Relaxed structures from a DFT study of a Si dangling bond (backed by three Si) near the interface of Si2N2O on Si(001)

They can include metastable forms and reference structures, such as a clean host or a free molecule. Learned potentials proposed many of the starting structures, and made any amorphous part.

A periodic cell (H7N50O25Si161, charge -1), relaxed in r2SCAN:
243
Lattice="11.5491 0 0 0 11.5491 0 -0.0578 0.2343 28.0609" pbc="T T T"
O 7.33 7.452 0.118
N 11.327 0.231 0.181
N 3.499 3.327 0.374
Si 9.488 3.942 0.737
Si 10.384 7.798 0.721
Si 6.539 11.476 0.681
Si 1.383 0.317 0.908
Si 5.098 3.697 0.937
Si 5.872 7.622 0.876
Si 1.262 7.761 0.895
Si 9.698 0.066 1.009
Si 2.073 4.024 1.157
Si 9.637 5.946 2.043
Si 1.881 9.781 2.027
Si 5.816 1.804 2.115
Si 5.96 9.635 2.108
Si 9.532 2.059 2.241
Si 5.581 5.705 2.203
Si 9.768 9.579 2.18
Si 1.666 2.08 2.417
Si 1.907 5.997 2.355
Si 7.668 5.809 3.429
Si 3.882 9.749 3.368
Si 3.803 1.91 3.489
Si 7.816 9.604 3.543
Si 7.635 1.983 3.59
Si 11.455 5.766 3.573
Si 0.064 9.729 3.583
Si 11.354 2.032 3.747
Si 3.807 5.916 3.688
Si 3.832 3.875 4.874
Si 7.675 3.937 4.887
Si 7.683 7.697 4.9
Si 11.528 7.753 4.892
Si 3.861 7.887 4.91
Si 3.827 11.582 4.883
Si 7.706 11.565 4.895
Si 11.513 0.053 4.998
Si 11.483 3.945 5.04
Si 5.764 0.052 6.245
Si 5.748 3.929 6.246
Si 1.923 0.062 6.29
Si 1.926 3.881 6.273
Si 9.547 3.927 6.329
Si 9.606 7.741 6.285
Si 1.913 7.778 6.26
Si 5.769 7.796 6.289
Si 9.583 11.587 6.327
Si 5.768 2 7.604
Si 1.938 5.821 7.605
Si 5.737 5.836 7.631
Si 1.898 9.688 7.649
Si 1.928 1.985 7.651
Si 9.583 1.987 7.66
Si 9.587 5.833 7.682
Si 5.763 9.716 7.657
Si 9.577 9.666 7.677
Si -0.017 1.993 8.992
Si 3.853 2.013 8.992
Si 7.661 1.998 9.012
Si 0.011 5.794 8.978
Si 3.823 5.812 9.009
Si 7.652 5.827 9.024
Si -0.019 9.684 9.016
Si 3.83 9.708 9.014
Si 7.66 9.713 9.05
Si 0.006 7.715 10.32
Si 3.828 7.748 10.33
Si -0.016 0.087 10.362
Si 3.841 0.118 10.365
Si 7.663 0.11 10.407
Si -0.003 3.893 10.395
Si 3.822 3.898 10.413
Si 7.664 3.896 10.411
Si 7.646 7.758 10.357
Si 9.616 7.724 11.637
Si 9.617 0.099 11.728
Si 1.916 0.158 11.723
Si 5.723 7.72 11.709
Si 1.92 7.754 11.694
Si 5.731 0.12 11.774
Si 1.898 3.893 11.813
Si 5.737 3.877 11.792
Si 9.615 3.888 11.763
Si 9.628 9.65 12.951
Si 1.908 9.737 12.956
Si 5.7 9.67 12.991
Si 5.75 5.81 13.119
Si 1.925 5.867 13.116
Si 9.578 5.855 13.06
Si 9.659 1.977 13.18
Si 1.893 1.992 13.262
Si 5.724 2.005 13.257
Si 7.672 9.539 14.212
Si 3.776 9.695 14.343
Si 0.003 9.822 14.284
Si 11.496 5.989 14.392
Si 7.737 1.936 14.532
Si 3.854 5.798 14.514
Si 7.681 5.773 14.475
Si -0.029 2.037 14.694
Si 3.792 1.983 14.712
Si 7.662 11.365 15.601
Si 7.602 7.746 15.741
Si 3.779 7.801 15.726
Si -0.018 7.994 15.674
Si 7.824 3.886 15.911
Si 0.004 4.189 15.854
Si 3.8 11.44 15.915
Si 11.441 11.491 15.946
Si 3.81 4.002 16.093
Si 9.56 8.219 16.918
Si 5.849 10.692 16.905
Si 1.857 7.867 17.09
Si 5.653 8.175 17.069
Si 5.9 3.672 17.235
Si 9.368 11.118 17.175
Si 9.741 4.419 17.329
Si 1.801 4.645 17.334
Si 1.83 11.106 17.264
O 9.291 1.008 18.009
N 1.689 6.304 18.038
N 1.908 9.446 17.988
N 9.103 9.589 18.062
N 6.09 2.195 18.27
H 10.083 3.349 18.29
O 5.321 7.266 18.44
O 1.492 3.505 18.495
Si 9.772 6.581 18.475
N 1.933 0.662 18.609
N 6.312 4.696 18.634
Si 6.159 0.496 18.736
N 8.262 7.153 19.104
Si 1.729 2.207 19.427
Si 5.505 5.979 19.436
Si 8.855 1.458 19.495
Si 6.648 3.265 19.513
Si 8.301 8.85 19.491
N 4.859 11.214 19.614
Si 3.317 0.344 19.72
Si 1.119 6.555 19.695
N 11.022 7.044 19.656
Si 1.656 9.455 19.694
N 7.503 0.478 19.883
H 7.919 6.674 19.931
O 6.817 9.387 19.942
N 3.376 2.054 19.966
N 8.247 3.017 19.974
N 4.11 5.136 20.006
O 0.076 9.654 20.03
N 2.108 7.912 20.349
O 10.13 1.167 20.45
N 2.516 10.632 20.613
Si 4.121 3.411 20.672
Si 10.846 8.403 20.732
N 1.343 5.309 20.791
O 6.269 6.478 20.843
Si 5.514 10.014 20.763
N 0.811 2.485 20.942
O 5.714 3.119 20.85
N 9.227 8.791 20.954
Si 3.002 5.471 21.256
N 4.728 8.593 21.443
Si 7.498 0.338 21.603
Si 10.85 2.064 21.602
Si 8.437 3.266 21.693
O 10.049 3.495 21.789
Si 1.345 3.895 21.797
Si 3.076 8.132 21.822
N 3.062 3.875 21.885
N 6.029 11.142 21.998
H 7.696 4.441 22.129
Si 5.908 7.453 22.126
O -0.023 8.2 22.195
Si 2.419 10.782 22.291
N 8.719 10.98 22.345
N 8.04 1.772 22.498
N 3.058 6.582 22.526
Si 8.686 9.297 22.499
O 3.613 0.191 22.71
N 7.17 8.478 22.76
O 1.075 11.436 22.85
N 2.591 9.264 22.999
Si 5.129 0.334 23.227
N 10.752 1.424 23.224
Si 9.137 0.716 23.427
N 5.161 2.046 23.392
N 0.801 4.25 23.433
H 6.041 2.539 23.455
N 5.381 6.398 23.485
H 6.816 8.772 23.672
Si 11.092 8.068 23.757
Si 0.814 1.094 23.908
O 7.941 6.05 23.863
N 10.526 6.489 23.928
N 9.73 9.123 23.927
N 2.196 2.137 23.972
Si 3.774 5.983 24.012
Si 3.865 2.614 24.319
Si 11.309 5.09 24.417
N 3.488 4.324 24.456
Si 6.529 5.978 24.634
Si 1.879 3.696 24.698
Si 2.18 9.357 24.659
Si 9.205 5.934 24.822
N 0.872 8.207 24.848
N 5.394 11.359 24.82
H 1.751 10.692 24.948
N 8.515 11.564 24.915
N 9.868 4.344 25.015
H 5.232 10.407 25.122
O 6.536 4.473 25.238
Si 9.21 10.034 25.302
N 3.205 6.801 25.415
O 0.568 0.728 25.468
N 0.698 5.5 25.847
O 6.463 7.127 25.787
O 3.429 9.31 25.763
Si 1.502 6.976 25.886
N 4.122 2.076 25.982
Si 5.412 0.973 26.083
N 6.857 1.955 26.146
O 8.08 9.195 26.127
O 8.928 6.675 26.237
N 9.789 1.743 26.329
O 10.426 10.502 26.278
Si 8.253 0.982 26.383
N 1.628 3.226 26.357
Si 9.754 3.438 26.459
Si 10.978 0.487 26.561
Si 6.87 3.623 26.61
Si 7.734 7.705 26.64
Si 3.526 7.951 26.675
Si 2.938 2.424 27.166
Si 0.794 4.415 27.272
N 8.362 3.888 27.37
N 1.972 7.654 27.403
O 5.443 11.651 27.465
O 5.772 4.229 27.589
N 10.779 3.999 27.7
O 4.704 8.029 27.738
O 2.412 1 27.803
N 8.135 0.285 28.01

A periodic cell (H7N50O25Si161, charge +1), relaxed in r2SCAN:
243
Lattice="11.5491 0 0 0 11.5491 0 -0.0578 0.2343 28.0609" pbc="T T T"
O 7.384 7.51 0.134
N 11.317 0.242 0.17
N 3.499 3.333 0.354
Si 9.492 3.879 0.711
Si 6.532 11.492 0.669
Si 1.373 0.347 0.886
Si 5.098 3.699 0.914
Si 5.901 7.638 0.871
Si 1.42 7.77 0.893
Si 9.697 0.118 0.965
Si 2.073 4.018 1.129
Si 10.522 7.759 1.253
Si 1.893 9.817 2.029
Si 5.806 1.813 2.102
Si 9.561 5.817 2.113
Si 5.941 9.654 2.093
Si 5.574 5.711 2.178
Si 9.511 2.054 2.265
Si 9.697 9.683 2.257
Si 1.671 2.09 2.414
Si 1.927 5.974 2.356
Si 3.887 9.758 3.379
Si 3.803 1.919 3.484
Si 7.599 5.809 3.478
Si 7.605 1.988 3.597
Si 11.478 5.813 3.597
Si 7.739 9.62 3.587
Si 0.091 9.717 3.603
Si 11.354 2.044 3.736
Si 3.826 5.935 3.692
Si 3.814 0.047 4.882
Si 3.823 3.884 4.865
Si 7.65 3.926 4.914
Si 7.667 7.705 4.927
Si 11.526 7.771 4.946
Si 3.856 7.9 4.918
Si 7.679 11.586 4.921
Si 11.485 0.071 4.997
Si 11.451 3.949 5.042
Si 1.906 0.061 6.284
Si 5.736 0.058 6.261
Si 1.914 3.907 6.26
Si 5.722 3.937 6.26
Si 9.526 3.943 6.341
Si 1.923 7.788 6.286
Si 5.753 7.804 6.311
Si 9.588 7.751 6.31
Si 9.563 11.59 6.335
Si 1.896 1.996 7.636
Si 5.745 2.007 7.613
Si 1.93 5.825 7.618
Si 5.724 5.842 7.644
Si 9.575 1.995 7.664
Si 9.576 5.842 7.7
Si 1.89 9.702 7.663
Si 5.752 9.726 7.672
Si 9.566 9.678 7.694
Si 3.826 2.022 8.987
Si 7.646 2.008 9.011
Si 11.519 2.003 8.998
Si 0.003 5.802 8.987
Si 3.813 5.816 9.02
Si 7.639 5.835 9.035
Si 3.82 9.717 9.027
Si 11.521 9.692 9.026
Si 7.648 9.723 9.061
Si -0.001 7.723 10.327
Si 3.817 7.755 10.336
Si 3.827 0.13 10.368
Si 7.655 0.123 10.41
Si 11.526 0.096 10.367
Si -0.012 3.901 10.402
Si 3.807 3.901 10.418
Si 7.655 3.902 10.415
Si 7.637 7.766 10.364
Si 9.608 7.73 11.639
Si 9.609 0.11 11.731
Si 1.907 0.168 11.727
Si 5.714 7.726 11.712
Si 1.912 7.761 11.699
Si 5.721 0.134 11.774
Si 1.888 3.901 11.82
Si 5.728 3.879 11.793
Si 9.606 3.895 11.766
Si 9.623 9.658 12.949
Si 1.904 9.745 12.957
Si 5.693 9.68 12.986
Si 5.744 5.815 13.117
Si 1.92 5.874 13.119
Si 9.572 5.862 13.061
Si 9.655 1.985 13.182
Si 1.887 2 13.266
Si 5.719 2.013 13.26
Si 7.667 9.547 14.207
Si 3.773 9.704 14.341
Si -0.002 9.83 14.281
Si 11.491 5.995 14.391
Si 7.734 1.943 14.533
Si 3.851 5.804 14.513
Si 7.675 5.779 14.472
Si 3.788 1.991 14.712
Si 11.515 2.044 14.695
Si 7.662 11.371 15.596
Si 3.782 7.809 15.722
Si 7.601 7.754 15.736
Si -0.018 8.001 15.667
Si 7.825 3.894 15.908
Si 0.003 4.194 15.852
Si 3.8 11.448 15.911
Si 11.44 11.498 15.942
Si 3.81 4.008 16.091
Si 9.562 8.225 16.91
Si 5.849 10.699 16.898
Si 1.859 7.873 17.081
Si 5.654 8.184 17.067
Si 5.902 3.679 17.231
Si 9.37 11.125 17.17
Si 9.742 4.422 17.327
Si 1.802 4.651 17.328
Si 1.83 11.112 17.256
O 9.294 1.017 18.001
N 1.694 6.311 18.029
N 1.911 9.452 17.978
N 9.11 9.595 18.054
N 6.094 2.204 18.266
H 10.084 3.351 18.287
O 5.325 7.278 18.439
O 1.493 3.516 18.494
Si 9.777 6.585 18.467
N 1.937 0.668 18.601
N 6.316 4.704 18.627
Si 6.165 0.506 18.725
N 8.268 7.157 19.096
Si 1.733 2.212 19.416
Si 5.51 5.986 19.427
Si 8.859 1.471 19.485
Si 6.651 3.274 19.509
Si 8.309 8.853 19.48
N 11.03 7.052 19.647
N 4.867 11.221 19.605
Si 3.325 0.351 19.706
Si 1.124 6.563 19.682
Si 1.664 9.461 19.683
N 7.508 0.488 19.875
H 7.926 6.677 19.924
O 6.826 9.393 19.929
N 3.379 2.06 19.959
N 8.251 3.029 19.974
N 4.114 5.144 19.998
O 0.086 9.663 20.028
N 2.117 7.917 20.341
O 10.131 1.177 20.446
N 2.528 10.637 20.602
Si 4.125 3.419 20.66
Si 10.856 8.409 20.721
Si 5.522 10.017 20.744
O 5.717 3.128 20.849
N 1.346 5.323 20.788
O 6.277 6.476 20.841
N 0.816 2.493 20.938
N 9.237 8.792 20.947
Si 3.007 5.478 21.245
N 4.741 8.596 21.436
Si 7.503 0.344 21.589
Si 10.854 2.076 21.59
Si 8.442 3.277 21.689
O 10.055 3.505 21.794
Si 1.347 3.908 21.78
Si 3.09 8.134 21.806
N 3.064 3.881 21.878
N 6.038 11.138 21.987
H 7.705 4.451 22.143
Si 5.921 7.46 22.112
O -0.01 8.208 22.188
Si 2.428 10.784 22.274
N 8.723 10.985 22.339
N 8.045 1.779 22.492
N 3.074 6.586 22.521
Si 8.694 9.302 22.483
O 3.617 0.189 22.717
N 7.176 8.49 22.75
O 1.077 11.416 22.846
N 2.607 9.266 22.986
Si 5.139 0.325 23.213
N 10.76 1.43 23.216
Si 9.146 0.724 23.404
N 5.181 2.035 23.388
H 6.056 2.542 23.398
N 0.81 4.265 23.438
N 5.402 6.401 23.487
H 6.772 8.866 23.609
Si 11.117 8.095 23.748
Si 0.816 1.083 23.886
O 7.975 6.112 23.929
N 9.744 9.135 23.923
N 2.205 2.12 23.961
Si 3.791 5.973 23.991
N 10.553 6.52 23.953
Si 3.881 2.607 24.294
N 3.502 4.314 24.443
Si 11.325 5.111 24.421
Si 6.541 5.974 24.634
Si 2.22 9.376 24.64
Si 1.896 3.674 24.66
N 5.409 11.351 24.811
Si 9.244 5.992 24.875
N 0.898 8.239 24.852
N 8.532 11.572 24.906
N 9.878 4.382 25.034
H 1.828 10.718 24.955
H 5.213 10.406 25.116
O 6.558 4.461 25.219
Si 9.21 10.039 25.284
N 3.221 6.781 25.414
O 0.562 0.707 25.451
O 3.484 9.298 25.734
O 6.46 7.082 25.835
N 0.67 5.55 25.883
Si 1.524 6.992 25.864
N 4.126 2.073 25.968
Si 5.412 0.967 26.064
N 6.858 1.95 26.15
O 8.078 9.211 26.129
N 9.79 1.746 26.328
N 1.626 3.244 26.33
O 8.995 6.761 26.301
O 10.408 10.484 26.31
Si 8.255 0.983 26.36
Si 9.763 3.441 26.442
Si 10.972 0.478 26.537
Si 6.871 3.619 26.592
Si 7.718 7.724 26.631
Si 3.574 7.946 26.641
Si 2.938 2.435 27.134
Si 0.795 4.427 27.25
N 8.367 3.887 27.364
N 2.002 7.685 27.384
O 5.442 11.651 27.457
O 5.782 4.237 27.576
N 10.789 3.98 27.704
O 4.728 8.024 27.736
O 2.398 1.017 27.786
N 8.14 0.291 28.007

A periodic cell (H7N50O25Si161, net moment 1 μB), relaxed in r2SCAN:
243
Lattice="11.5491 0 0 0 11.5491 0 -0.0578 0.2343 28.0609" pbc="T T T"
O 7.365 7.487 0.126
N 11.321 0.236 0.174
N 3.498 3.329 0.361
Si 9.487 3.909 0.724
Si 6.533 11.485 0.674
Si 1.376 0.332 0.896
Si 5.098 3.698 0.922
Si 5.891 7.632 0.874
Si 1.349 7.765 0.892
Si 9.694 0.098 0.986
Si 10.463 7.779 1.005
Si 2.072 4.019 1.141
Si 1.882 9.802 2.03
Si 5.811 1.809 2.106
Si 9.604 5.862 2.089
Si 5.95 9.646 2.1
Si 5.577 5.708 2.188
Si 9.734 9.656 2.227
Si 9.521 2.059 2.253
Si 1.667 2.084 2.414
Si 1.908 5.98 2.357
Si 3.883 9.752 3.373
Si 3.803 1.915 3.485
Si 7.631 5.808 3.454
Si 7.62 1.986 3.592
Si 11.464 5.774 3.595
Si 7.776 9.613 3.566
Si 0.073 9.73 3.598
Si 11.354 2.038 3.743
Si 3.813 5.928 3.686
Si 3.819 0.041 4.881
Si 3.826 3.88 4.867
Si 7.664 3.931 4.901
Si 7.674 7.701 4.914
Si 11.523 7.759 4.914
Si 3.857 7.893 4.914
Si 7.693 11.577 4.908
Si 11.501 0.064 5.001
Si 11.471 3.942 5.048
Si 1.915 0.065 6.289
Si 5.749 0.056 6.252
Si 1.922 3.891 6.271
Si 5.734 3.934 6.251
Si 9.537 3.933 6.337
Si 9.597 7.746 6.298
Si 1.914 7.782 6.27
Si 5.76 7.8 6.299
Si 9.573 11.591 6.332
Si 1.916 1.99 7.649
Si 5.755 2.005 7.607
Si 1.934 5.824 7.611
Si 5.729 5.839 7.638
Si 9.576 1.991 7.665
Si 9.581 5.837 7.691
Si 1.893 9.695 7.655
Si 5.756 9.721 7.664
Si 9.571 9.673 7.685
Si 3.841 2.018 8.993
Si 7.651 2.003 9.013
Si 11.525 1.997 8.996
Si 0.006 5.798 8.983
Si 3.817 5.816 9.015
Si 7.645 5.832 9.029
Si 3.824 9.713 9.021
Si 11.525 9.689 9.021
Si 7.653 9.719 9.055
Si 0.002 7.72 10.323
Si 3.822 7.752 10.334
Si -0.02 0.091 10.365
Si 3.834 0.123 10.368
Si 7.657 0.117 10.409
Si -0.008 3.897 10.398
Si 3.814 3.901 10.416
Si 7.658 3.899 10.413
Si 7.641 7.762 10.36
Si 9.611 7.727 11.638
Si 9.612 0.105 11.729
Si 1.91 0.162 11.725
Si 5.718 7.723 11.711
Si 1.915 7.757 11.696
Si 5.725 0.126 11.775
Si 1.892 3.897 11.816
Si 5.731 3.879 11.793
Si 9.61 3.892 11.764
Si 9.624 9.654 12.949
Si 1.905 9.741 12.957
Si 5.695 9.674 12.99
Si 5.747 5.813 13.119
Si 1.922 5.87 13.117
Si 9.574 5.858 13.06
Si 9.656 1.981 13.18
Si 1.889 1.996 13.264
Si 5.72 2.009 13.258
Si 7.668 9.542 14.21
Si 3.773 9.698 14.343
Si 0 9.825 14.282
Si 11.492 5.991 14.392
Si 7.734 1.939 14.532
Si 3.851 5.801 14.513
Si 7.678 5.776 14.474
Si 3.789 1.987 14.712
Si 11.516 2.04 14.694
Si 7.662 11.367 15.598
Si 7.601 7.749 15.738
Si 3.78 7.804 15.724
Si -0.019 7.997 15.67
Si 7.824 3.889 15.909
Si 0.003 4.19 15.853
Si 3.799 11.443 15.913
Si 11.44 11.494 15.944
Si 3.809 4.004 16.092
Si 9.561 8.22 16.914
Si 5.848 10.694 16.9
Si 1.857 7.868 17.085
Si 5.653 8.178 17.068
Si 5.9 3.674 17.232
Si 9.369 11.121 17.172
Si 9.741 4.42 17.327
Si 1.801 4.646 17.331
Si 1.829 11.108 17.26
O 9.292 1.012 18.005
N 1.691 6.306 18.034
N 1.909 9.448 17.983
N 9.107 9.591 18.058
N 6.091 2.198 18.268
H 10.081 3.349 18.288
O 5.322 7.271 18.44
O 1.492 3.509 18.496
Si 9.775 6.582 18.471
N 1.935 0.663 18.605
N 6.314 4.698 18.63
Si 6.161 0.5 18.729
N 8.265 7.154 19.1
Si 1.731 2.208 19.422
Si 5.507 5.981 19.43
Si 8.856 1.464 19.489
Si 6.649 3.268 19.511
Si 8.305 8.85 19.485
N 4.863 11.216 19.608
Si 3.321 0.346 19.712
Si 1.121 6.557 19.688
N 11.025 7.047 19.652
Si 1.66 9.457 19.688
N 7.505 0.482 19.878
H 7.921 6.674 19.926
O 6.822 9.389 19.935
N 3.377 2.055 19.964
N 8.248 3.023 19.975
N 4.112 5.138 20.002
O 0.081 9.658 20.03
N 2.112 7.913 20.345
O 10.13 1.171 20.448
N 2.523 10.632 20.608
Si 4.123 3.413 20.666
Si 10.851 8.405 20.727
O 5.715 3.122 20.849
N 1.344 5.315 20.79
O 6.274 6.474 20.841
Si 5.518 10.013 20.752
N 0.813 2.488 20.941
N 9.232 8.79 20.951
Si 3.004 5.473 21.249
N 4.735 8.592 21.438
Si 7.499 0.34 21.595
Si 10.851 2.069 21.595
Si 8.439 3.271 21.691
O 10.051 3.499 21.792
Si 1.345 3.901 21.789
Si 3.083 8.131 21.813
N 3.062 3.877 21.881
N 6.032 11.138 21.991
H 7.701 4.445 22.138
Si 5.915 7.455 22.117
O -0.016 8.205 22.193
Si 2.423 10.781 22.282
N 8.719 10.982 22.342
N 8.042 1.774 22.494
N 3.067 6.582 22.523
Si 8.69 9.298 22.49
O 3.614 11.736 22.718
N 7.172 8.484 22.753
O 1.075 11.423 22.846
N 2.6 9.262 22.992
Si 5.134 0.327 23.219
N 10.755 1.425 23.219
Si 9.14 0.719 23.414
N 5.169 2.039 23.387
H 6.047 2.539 23.424
N 0.805 4.257 23.436
N 5.393 6.396 23.483
H 6.787 8.827 23.635
Si 11.107 8.084 23.754
Si 0.813 1.084 23.895
O 7.963 6.088 23.905
N 10.542 6.508 23.945
N 9.737 9.13 23.926
N 2.198 2.125 23.965
Si 3.783 5.975 23.999
Si 3.872 2.607 24.305
N 3.494 4.316 24.448
Si 11.318 5.103 24.421
Si 6.536 5.972 24.632
Si 2.205 9.367 24.649
Si 1.887 3.68 24.676
N 5.405 11.354 24.815
Si 9.229 5.97 24.858
N 0.887 8.226 24.852
N 8.524 11.568 24.91
N 9.873 4.368 25.029
H 1.797 10.707 24.951
H 5.221 10.406 25.119
O 6.548 4.463 25.223
Si 9.208 10.038 25.292
N 3.217 6.79 25.412
O 0.561 0.711 25.457
O 3.463 9.303 25.746
O 6.458 7.097 25.813
N 0.682 5.529 25.869
Si 1.518 6.984 25.874
N 4.122 2.072 25.973
Si 5.411 0.969 26.072
N 6.856 1.952 26.145
O 8.078 9.203 26.13
N 9.789 1.744 26.327
N 1.625 3.235 26.341
O 8.971 6.734 26.278
O 10.413 10.489 26.298
Si 8.252 0.984 26.371
Si 10.973 0.481 26.55
Si 9.758 3.439 26.451
Si 6.869 3.62 26.598
Si 7.718 7.715 26.631
Si 3.556 7.947 26.655
Si 2.936 2.429 27.148
Si 0.793 4.42 27.261
N 8.363 3.889 27.364
N 1.994 7.67 27.392
O 5.44 11.65 27.46
O 5.774 4.234 27.577
N 10.782 3.99 27.702
O 4.723 8.025 27.735
O 2.403 1.008 27.792
N 8.134 0.291 28.006

A periodic cell (H7N50O25Si161, charge +1), relaxed in HSE06:
243
Lattice="11.5491 0 0 0 11.5491 0 -0.0578 0.2343 28.0609" pbc="T T T"
O 7.372 7.518 0.12
N 11.319 0.233 0.16
N 3.503 3.322 0.358
Si 9.504 3.875 0.712
Si 6.538 11.503 0.666
Si 1.371 0.344 0.88
Si 5.097 3.689 0.928
Si 5.893 7.638 0.86
Si 1.431 7.762 0.894
Si 9.701 0.125 0.951
Si 2.079 4.009 1.126
Si 10.538 7.763 1.33
Si 1.89 9.815 2.028
Si 5.808 1.808 2.115
Si 9.559 5.803 2.13
Si 5.939 9.657 2.083
Si 5.571 5.711 2.177
Si 9.514 2.053 2.265
Si 9.688 9.708 2.267
Si 1.673 2.084 2.41
Si 1.927 5.965 2.358
Si 3.886 9.758 3.376
Si 3.802 1.913 3.485
Si 7.592 5.806 3.484
Si 7.609 1.988 3.602
Si 11.481 5.801 3.603
Si 7.729 9.62 3.59
Si 0.089 9.713 3.603
Si 11.357 2.042 3.735
Si 3.825 5.934 3.694
Si 3.81 0.044 4.884
Si 3.821 3.88 4.863
Si 7.649 3.925 4.918
Si 7.663 7.704 4.928
Si 11.525 7.767 4.944
Si 3.854 7.901 4.916
Si 7.675 11.585 4.924
Si 11.483 0.07 4.997
Si 11.452 3.942 5.049
Si 1.903 0.058 6.284
Si 5.733 0.058 6.263
Si 1.915 3.902 6.262
Si 5.718 3.934 6.26
Si 9.524 3.941 6.344
Si 9.586 7.749 6.308
Si 1.922 7.786 6.285
Si 5.749 7.803 6.311
Si 9.56 11.588 6.335
Si 1.895 1.993 7.637
Si 5.741 2.006 7.614
Si 1.929 5.824 7.616
Si 5.72 5.84 7.643
Si 9.572 1.992 7.665
Si 9.575 5.841 7.699
Si 1.886 9.7 7.662
Si 5.748 9.725 7.672
Si 9.565 9.675 7.692
Si 3.823 2.019 8.988
Si 7.643 2.005 9.011
Si 11.517 2 8.997
Si 0.001 5.8 8.986
Si 3.81 5.814 9.019
Si 7.636 5.833 9.032
Si 3.816 9.716 9.025
Si 11.518 9.69 9.025
Si 7.646 9.721 9.059
Si -0.003 7.721 10.324
Si 3.813 7.754 10.333
Si 3.824 0.127 10.367
Si 7.651 0.12 10.408
Si 11.522 0.093 10.365
Si -0.015 3.898 10.399
Si 3.802 3.899 10.416
Si 7.652 3.9 10.413
Si 7.634 7.764 10.361
Si 9.605 7.727 11.636
Si 9.605 0.107 11.728
Si 1.903 0.164 11.724
Si 5.71 7.727 11.707
Si 1.908 7.757 11.696
Si 5.718 0.132 11.771
Si 1.884 3.896 11.818
Si 5.723 3.878 11.789
Si 9.603 3.892 11.763
Si 9.621 9.655 12.945
Si 1.901 9.741 12.953
Si 5.688 9.679 12.984
Si 5.738 5.816 13.109
Si 1.915 5.87 13.116
Si 9.568 5.859 13.057
Si 9.651 1.981 13.178
Si 1.882 1.995 13.262
Si 5.713 2.01 13.255
Si 7.663 9.545 14.2
Si 3.768 9.697 14.338
Si -0.004 9.826 14.277
Si 11.487 5.991 14.388
Si 7.728 1.942 14.526
Si 3.846 5.8 14.506
Si 7.668 5.781 14.462
Si 3.783 1.984 14.706
Si 11.51 2.037 14.691
Si 7.657 11.368 15.59
Si 3.774 7.803 15.718
Si 7.596 7.754 15.727
Si -0.024 7.998 15.664
Si -0.004 4.189 15.846
Si 7.814 3.896 15.896
Si 3.794 11.438 15.907
Si 11.437 11.49 15.94
Si 3.805 4.001 16.08
Si 9.553 8.226 16.905
Si 5.845 10.688 16.891
Si 1.852 7.864 17.08
Si 5.651 8.174 17.057
Si 5.896 3.666 17.226
Si 9.365 11.119 17.162
Si 9.728 4.428 17.309
Si 1.797 4.642 17.322
Si 1.829 11.1 17.259
O 9.291 1.003 18.002
N 1.689 6.301 18.023
N 1.907 9.442 17.978
N 9.106 9.591 18.044
N 6.089 2.193 18.258
H 10.048 3.356 18.271
O 5.33 7.258 18.422
O 1.498 3.498 18.48
Si 9.773 6.588 18.458
N 1.942 0.655 18.604
N 6.308 4.686 18.621
Si 6.161 0.496 18.72
N 8.268 7.16 19.09
Si 1.735 2.204 19.414
Si 5.506 5.973 19.417
Si 8.852 1.461 19.481
Si 6.644 3.258 19.503
Si 8.31 8.854 19.47
N 11.028 7.044 19.637
N 4.867 11.214 19.6
Si 3.324 0.341 19.704
Si 1.122 6.554 19.675
Si 1.668 9.45 19.682
N 7.5 0.484 19.871
H 7.915 6.681 19.911
O 6.828 9.395 19.924
N 3.376 2.049 19.962
N 8.246 3.018 19.964
N 4.112 5.13 19.991
O 0.094 9.651 20.034
N 2.118 7.904 20.335
O 10.124 1.173 20.441
N 2.539 10.621 20.604
Si 4.122 3.413 20.652
Si 10.856 8.398 20.713
Si 5.525 10.016 20.741
O 5.712 3.118 20.841
N 1.348 5.315 20.782
O 6.268 6.469 20.829
N 0.812 2.49 20.93
N 9.24 8.795 20.934
Si 3.006 5.472 21.235
N 4.742 8.595 21.43
Si 7.5 0.339 21.584
Si 10.85 2.07 21.581
Si 8.44 3.264 21.676
O 10.05 3.495 21.783
Si 1.347 3.9 21.776
Si 3.092 8.13 21.794
N 3.063 3.877 21.872
N 6.034 11.137 21.986
H 7.703 4.436 22.133
Si 5.917 7.452 22.101
O -0.025 8.183 22.183
Si 2.431 10.773 22.275
N 8.715 10.978 22.337
N 8.047 1.769 22.482
N 3.087 6.581 22.507
Si 8.692 9.295 22.471
N 7.177 8.479 22.735
O 3.619 11.716 22.741
O 1.086 11.422 22.836
N 2.596 9.251 22.979
Si 5.142 0.319 23.218
N 10.76 1.421 23.203
Si 9.148 0.718 23.392
N 5.176 2.028 23.391
H 6.046 2.539 23.382
N 0.805 4.261 23.432
N 5.402 6.399 23.482
H 6.773 8.853 23.592
Si 11.107 8.083 23.741
Si 0.816 1.083 23.875
O 7.974 6.098 23.93
N 9.74 9.131 23.912
N 2.199 2.127 23.956
Si 3.791 5.97 23.98
N 10.546 6.513 23.966
Si 3.873 2.604 24.289
N 3.498 4.314 24.436
Si 11.321 5.103 24.418
Si 6.541 5.982 24.634
Si 2.205 9.359 24.631
Si 1.893 3.68 24.659
N 0.888 8.222 24.844
N 5.421 11.353 24.817
Si 9.239 5.983 24.883
H 1.793 10.696 24.939
N 8.543 11.578 24.902
N 9.88 4.379 25.042
H 5.196 10.419 25.129
O 6.557 4.483 25.247
Si 9.214 10.042 25.272
O 0.559 0.702 25.437
N 3.216 6.785 25.401
O 3.464 9.297 25.732
O 6.459 7.109 25.815
N 0.685 5.529 25.871
Si 1.522 6.981 25.853
N 4.126 2.076 25.962
Si 5.421 0.981 26.057
N 6.868 1.959 26.143
O 8.093 9.212 26.125
N 9.796 1.745 26.329
N 1.633 3.237 26.328
O 8.981 6.755 26.304
O 10.411 10.483 26.298
Si 8.261 0.986 26.356
Si 9.77 3.438 26.447
Si 10.974 0.474 26.526
Si 6.881 3.622 26.602
Si 7.714 7.732 26.62
Si 3.561 7.944 26.633
Si 2.941 2.431 27.133
Si 0.803 4.416 27.244
N 8.379 3.882 27.372
N 1.989 7.673 27.377
O 5.449 11.677 27.457
O 5.8 4.219 27.603
N 10.797 3.98 27.705
O 4.71 8.011 27.733
O 2.397 1.016 27.785
N 8.142 0.297 28.001
